Relaxed structures from a DFT study of Ag on Ru's site in Ru (P63/mmc)

They can include metastable forms and reference structures, such as a clean host or a free molecule. Learned potentials proposed many of the starting structures, and made any amorphous part.

A periodic cell (AgRu215), relaxed in r2SCAN:
216
Lattice="12.1703 -7.0265 0 0 -14.0531 0 0 0 -17.0541" pbc="T T T"
Ru 8.112 -17.175 -15.988
Ru 10.8 -17.139 -15.988
Ru 4.057 -14.834 -15.988
Ru 6.764 -14.832 -15.988
Ru 9.474 -14.843 -15.988
Ag 0 -12.492 -15.988
Ru 2.746 -12.495 -15.988
Ru 5.397 -12.494 -15.988
Ru 8.114 -12.492 -15.988
Ru 10.816 -12.49 -15.988
Ru 6.761 -10.152 -15.988
Ru 1.37 -10.112 -15.988
Ru 4.059 -10.148 -15.988
Ru 9.47 -10.138 -15.988
Ru 0 -7.807 -15.988
Ru 2.696 -7.816 -15.988
Ru 5.407 -7.806 -15.988
Ru 8.113 -7.808 -15.988
Ru 10.795 -7.841 -15.988
Ru 1.355 -5.464 -15.988
Ru 4.057 -5.465 -15.988
Ru 6.773 -5.468 -15.988
Ru 9.425 -5.468 -15.988
Ru 0 -3.125 -15.988
Ru 2.701 -3.111 -15.988
Ru 5.409 -3.126 -15.988
Ru 1.375 -0.815 -15.988
Ru 9.469 -17.959 -13.858
Ru 5.412 -15.616 -13.857
Ru 8.114 -15.615 -13.854
Ru 10.817 -15.61 -13.85
Ru 4.061 -13.274 -13.85
Ru 6.762 -13.271 -13.858
Ru 9.465 -13.272 -13.858
Ru 2.701 -10.932 -13.858
Ru 5.409 -10.93 -13.854
Ru 8.114 -10.931 -13.858
Ru 10.818 -10.93 -13.854
Ru 1.354 -8.583 -13.85
Ru 4.057 -8.588 -13.854
Ru 6.758 -8.59 -13.857
Ru 9.462 -8.591 -13.85
Ru 0 -6.242 -13.857
Ru 2.706 -6.245 -13.858
Ru 5.408 -6.245 -13.858
Ru 8.109 -6.247 -13.85
Ru 1.352 -3.903 -13.854
Ru 4.057 -3.905 -13.858
Ru 6.762 -3.904 -13.854
Ru 0 -1.557 -13.858
Ru 2.708 -1.565 -13.85
Ru 1.37 -13.283 -13.801
Ru 0 -10.91 -13.801
Ru 10.8 -6.256 -13.801
Ru 8.115 -17.177 -11.726
Ru 10.814 -17.169 -11.716
Ru 4.059 -14.835 -11.724
Ru 6.761 -14.834 -11.724
Ru 9.465 -14.832 -11.723
Ru 0 -12.492 -11.72
Ru 2.712 -12.492 -11.716
Ru 5.411 -12.492 -11.723
Ru 8.114 -12.492 -11.724
Ru 10.818 -12.492 -11.724
Ru 4.056 -10.15 -11.726
Ru 9.464 -10.151 -11.723
Ru 1.356 -10.143 -11.716
Ru 6.761 -10.15 -11.724
Ru 0 -7.805 -11.724
Ru 2.705 -7.805 -11.723
Ru 5.409 -7.807 -11.724
Ru 8.111 -7.809 -11.724
Ru 10.814 -7.814 -11.716
Ru 1.353 -5.465 -11.724
Ru 4.057 -5.465 -11.724
Ru 6.759 -5.466 -11.723
Ru 9.458 -5.465 -11.716
Ru 0 -3.122 -11.726
Ru 2.706 -3.125 -11.723
Ru 5.409 -3.123 -11.724
Ru 1.356 -0.788 -11.716
Ru 9.465 -17.956 -9.595
Ru 5.41 -15.615 -9.592
Ru 8.114 -15.615 -9.593
Ru 10.817 -15.613 -9.59
Ru 1.354 -13.273 -9.592
Ru 4.059 -13.272 -9.59
Ru 6.762 -13.273 -9.592
Ru 9.466 -13.271 -9.592
Ru 0 -10.928 -9.592
Ru 2.705 -10.93 -9.595
Ru 5.409 -10.93 -9.593
Ru 8.112 -10.93 -9.592
Ru 10.818 -10.93 -9.593
Ru 1.354 -8.586 -9.59
Ru 4.057 -8.588 -9.593
Ru 6.76 -8.589 -9.592
Ru 9.465 -8.59 -9.59
Ru 0 -6.245 -9.592
Ru 2.704 -6.245 -9.592
Ru 5.408 -6.247 -9.592
Ru 8.111 -6.246 -9.59
Ru 10.817 -6.247 -9.592
Ru 1.352 -3.903 -9.593
Ru 4.058 -3.904 -9.592
Ru 6.762 -3.904 -9.593
Ru 0 -1.562 -9.595
Ru 2.706 -1.564 -9.59
Ru 8.115 -17.177 -7.461
Ru 10.819 -17.176 -7.461
Ru 4.058 -14.835 -7.461
Ru 6.762 -14.835 -7.461
Ru 9.465 -14.834 -7.461
Ru 0 -12.492 -7.461
Ru 2.704 -12.492 -7.461
Ru 5.41 -12.491 -7.461
Ru 8.114 -12.492 -7.461
Ru 10.819 -12.491 -7.461
Ru 4.056 -10.15 -7.461
Ru 9.466 -10.15 -7.461
Ru 1.351 -10.149 -7.461
Ru 6.76 -10.149 -7.461
Ru 0 -7.806 -7.461
Ru 2.705 -7.807 -7.461
Ru 5.409 -7.808 -7.461
Ru 8.112 -7.808 -7.461
Ru 10.818 -7.807 -7.461
Ru 1.352 -5.464 -7.461
Ru 4.057 -5.465 -7.461
Ru 6.761 -5.465 -7.461
Ru 9.466 -5.466 -7.461
Ru 0 -3.122 -7.461
Ru 2.704 -3.124 -7.461
Ru 5.41 -3.123 -7.461
Ru 1.353 -0.78 -7.461
Ru 9.465 -17.956 -5.327
Ru 5.41 -15.615 -5.331
Ru 8.114 -15.615 -5.329
Ru 10.817 -15.613 -5.332
Ru 1.354 -13.273 -5.33
Ru 4.059 -13.272 -5.332
Ru 6.762 -13.273 -5.331
Ru 9.466 -13.271 -5.331
Ru 0 -10.928 -5.33
Ru 2.705 -10.93 -5.327
Ru 5.409 -10.93 -5.329
Ru 8.112 -10.93 -5.331
Ru 10.818 -10.93 -5.329
Ru 1.354 -8.586 -5.332
Ru 4.057 -8.588 -5.329
Ru 6.76 -8.589 -5.331
Ru 9.465 -8.59 -5.332
Ru 0 -6.245 -5.331
Ru 2.704 -6.245 -5.331
Ru 5.408 -6.247 -5.331
Ru 8.111 -6.246 -5.332
Ru 10.817 -6.247 -5.33
Ru 1.352 -3.903 -5.329
Ru 4.058 -3.904 -5.331
Ru 6.762 -3.904 -5.329
Ru 0 -1.562 -5.327
Ru 2.706 -1.564 -5.332
Ru 8.115 -17.177 -3.196
Ru 10.814 -17.169 -3.207
Ru 4.059 -14.835 -3.198
Ru 6.761 -14.834 -3.198
Ru 9.465 -14.832 -3.199
Ru 0 -12.492 -3.202
Ru 2.712 -12.492 -3.207
Ru 5.411 -12.492 -3.199
Ru 8.114 -12.492 -3.198
Ru 10.818 -12.492 -3.198
Ru 4.056 -10.15 -3.196
Ru 9.464 -10.151 -3.199
Ru 1.356 -10.143 -3.207
Ru 6.761 -10.15 -3.198
Ru 0 -7.805 -3.198
Ru 2.705 -7.805 -3.199
Ru 5.409 -7.807 -3.198
Ru 8.111 -7.809 -3.198
Ru 10.814 -7.814 -3.207
Ru 1.353 -5.465 -3.198
Ru 4.057 -5.465 -3.198
Ru 6.759 -5.466 -3.199
Ru 9.458 -5.465 -3.207
Ru 0 -3.122 -3.196
Ru 2.706 -3.125 -3.199
Ru 5.409 -3.123 -3.198
Ru 1.356 -0.788 -3.207
Ru 9.469 -17.959 -1.065
Ru 5.412 -15.616 -1.066
Ru 8.114 -15.615 -1.068
Ru 10.817 -15.61 -1.072
Ru 1.37 -13.283 -1.122
Ru 4.061 -13.274 -1.072
Ru 6.762 -13.271 -1.064
Ru 9.465 -13.272 -1.064
Ru 0 -10.91 -1.122
Ru 2.701 -10.932 -1.065
Ru 5.409 -10.93 -1.068
Ru 8.114 -10.931 -1.064
Ru 10.818 -10.93 -1.068
Ru 1.354 -8.583 -1.072
Ru 4.057 -8.588 -1.068
Ru 6.758 -8.59 -1.066
Ru 9.462 -8.591 -1.072
Ru 10.8 -6.256 -1.122
Ru 0 -6.242 -1.066
Ru 2.706 -6.245 -1.064
Ru 5.408 -6.245 -1.064
Ru 8.109 -6.247 -1.072
Ru 1.352 -3.903 -1.068
Ru 4.057 -3.905 -1.064
Ru 6.762 -3.904 -1.068
Ru 0 -1.557 -1.065
Ru 2.708 -1.565 -1.072
